Relaxed structures: Cs3RhF6

One point defect at a time was put into Cs3RhF6: F vacancy; Cs vacancy (site 1 of 2); Rh interstitial. The perfect cell has 30 atoms. Its lattice was held, and the atoms relaxed.

Cs3RhF6 (R-3), relaxed in r2SCAN (VASP):
{"group": "R-3", "cell": {"a": 6.833, "c": 15.82}, "sites": [["Cs", "3a", 0, 0, 0], ["Cs", "6c", 0, 0, 0.2551], ["F", "18f", 0.066, 0.4739, 0.239], ["Rh", "3b", 0, 0, 0.5]]}

A neutral F vacancy in Cs3RhF6 (R-3), 30-atom cell, spin-polarized, relaxed in r2SCAN (VASP):
29
Lattice="-6.8333 0 0 3.4166 -5.9178 0 0 0 15.8196" pbc="T T T"
Cs -3.328 -5.87 0.087
Cs 0.122 -3.935 1.17
F -4.825 -1.598 1.254
F -2.795 -3.497 1.47
F -2.154 -0.783 1.634
Rh -3.417 -1.987 2.604
F -4.691 -3.191 3.582
F -4.047 -0.462 3.727
F -1.99 -2.385 3.937
Cs -0.153 -0.033 4.257
Cs -0.11 -4.047 5.25
Cs -3.694 -2.067 6.417
F -2.412 -4.696 6.717
F 0.116 -1.762 6.949
F 1.484 -5.645 7.092
Rh -0.188 -0.099 8.086
F -5.34 -0.519 9.143
Cs -0.013 -3.954 9.215
F -3.936 -4.403 9.278
Cs -3.233 -1.884 10.331
Cs -3.227 -5.799 11.922
F -1.365 -3.265 11.943
F 0.433 -5.482 11.957
F 1.45 -2.804 12.013
Rh 0.149 -3.866 13.104
F -1.15 -4.92 14.207
F 1.658 -4.463 14.265
F -0.147 -2.263 14.253
Cs -3.289 -1.925 14.457

A neutral F vacancy in Cs3RhF6 (R-3), 30-atom cell, spin-polarized, relaxed in PBEsol (VASP):
29
Lattice="-6.7925 0 0 3.3962 -5.8824 0 0 0 15.6162" pbc="T T T"
Cs -3.322 -5.837 0.079
Cs 0.11 -3.906 1.128
F -4.836 -1.596 1.259
F -2.778 -3.461 1.419
F -2.18 -0.751 1.594
Rh -3.403 -1.976 2.574
F -4.635 -3.202 3.557
F -4.039 -0.48 3.719
F -1.955 -2.362 3.876
Cs -0.153 -0.04 4.252
Cs -0.103 -4.018 5.174
Cs -3.644 -2.059 6.333
F -2.371 -4.656 6.639
F 0.15 -1.76 6.871
F 1.509 -5.62 6.959
Rh -0.164 -0.091 7.968
F -5.285 -0.486 9.027
F -3.898 -4.348 9.118
Cs 0.01 -3.939 9.106
Cs -3.238 -1.88 10.235
Cs -3.219 -5.767 11.726
F 0.485 -5.439 11.79
F -1.386 -3.302 11.774
F 1.393 -2.741 11.858
Rh 0.135 -3.848 12.936
F -1.125 -4.948 14.024
F 1.655 -4.389 14.096
F -0.224 -2.265 14.083
Cs -3.287 -1.915 14.316

A neutral Cs vacancy (site 1 of 2) in Cs3RhF6 (R-3), 30-atom cell, spin-polarized, relaxed in r2SCAN (VASP):
{"group": "P-3", "cell": {"a": 6.833, "c": 15.82}, "sites": [["Cs", "2c", 0, 0, 0.2159], ["Cs", "2d", "1/3", "2/3", 0.0691], ["Cs", "2d", "1/3", "2/3", 0.3312], ["Cs", "2d", "1/3", "2/3", 0.5897], ["F", "6g", 0.0674, 0.4807, 0.7624], ["F", "6g", 0.0807, 0.2677, 0.4294], ["F", "6g", 0.148, 0.7474, 0.905], ["Rh", "1b", 0, 0, 0.5], ["Rh", "2d", "1/3", "2/3", 0.8345]]}

A neutral Cs vacancy (site 1 of 2) in Cs3RhF6 (R-3), 30-atom cell, spin-polarized, relaxed in PBEsol (VASP):
{"group": "P-3", "cell": {"a": 6.792, "c": 15.616}, "sites": [["Cs", "2c", 0, 0, 0.2151], ["Cs", "2d", "1/3", "2/3", 0.0666], ["Cs", "2d", "1/3", "2/3", 0.3319], ["Cs", "2d", "1/3", "2/3", 0.5897], ["F", "6g", 0.0687, 0.4733, 0.7602], ["F", "6g", 0.0746, 0.2674, 0.4291], ["F", "6g", 0.1402, 0.7381, 0.9038], ["Rh", "1b", 0, 0, 0.5], ["Rh", "2d", "1/3", "2/3", 0.8326]]}

A neutral Rh interstitial in Cs3RhF6 (R-3), 30-atom cell, spin-polarized, relaxed in r2SCAN (VASP):
31
Lattice="-6.8333 0 0 3.4166 -5.9178 0 0 0 15.8196" pbc="T T T"
Cs -6.823 -0.011 0.011
Cs 0.03 -3.981 1.266
F -2.955 -3.5 1.295
F -4.952 -1.482 1.502
F -2.191 -0.798 1.607
Rh -3.383 -2.055 2.586
F -4.581 -3.337 3.548
F -1.804 -2.637 3.661
F -3.81 -0.6 3.881
Cs 0.033 -0.218 3.985
Cs 0.061 -4.044 5.233
Cs -3.436 -2.518 6.276
F 1.895 -5.652 6.667
F -2.036 -5.172 6.694
F 0.304 -1.766 7.014
Rh -6.824 -0.008 7.923
Rh -3.407 -0.007 7.923
F -3.701 -4.167 8.831
F -1.362 -0.761 9.151
F -5.292 -0.281 9.177
Cs 0.04 -3.415 9.569
Cs -3.458 -1.89 10.613
Cs -3.429 -5.716 11.859
F 0.416 -5.332 11.959
F -1.593 -3.298 12.185
F 1.183 -2.596 12.3
Rh -0.014 -3.883 13.258
F -1.205 -5.144 14.234
F 1.555 -4.457 14.342
F -0.444 -2.442 14.554
Cs -3.427 -1.96 14.581

A neutral Rh interstitial in Cs3RhF6 (R-3), 30-atom cell, spin-polarized, relaxed in PBEsol (VASP):
31
Lattice="-6.7925 0 0 3.3962 -5.8824 0 0 0 15.6162" pbc="T T T"
Cs -6.782 -0.01 0.011
Cs 0.03 -3.954 1.231
F -2.914 -3.495 1.292
F -4.939 -1.509 1.466
F -2.197 -0.785 1.58
Rh -3.373 -2.047 2.558
F -4.557 -3.333 3.517
F -1.799 -2.592 3.644
F -3.832 -0.591 3.826
Cs 0.013 -0.225 3.949
Cs 0.041 -4.032 5.173
Cs -3.471 -2.477 6.203
F -2.107 -5.084 6.537
F 1.792 -5.697 6.648
F 0.33 -1.751 6.904
Rh -6.783 -0.008 7.821
Rh -3.387 -0.008 7.821
F -3.707 -4.148 8.738
F -5.17 -0.202 8.993
F -1.271 -0.815 9.104
Cs 0.095 -3.421 9.439
Cs -3.418 -1.867 10.469
Cs -3.389 -5.674 11.69
F 0.458 -5.306 11.811
F -1.577 -3.307 11.998
F 1.179 -2.565 12.127
Rh -0.003 -3.854 13.083
F -1.178 -5.119 14.059
F 1.563 -4.394 14.174
F -0.463 -2.41 14.353
Cs -3.406 -1.951 14.412
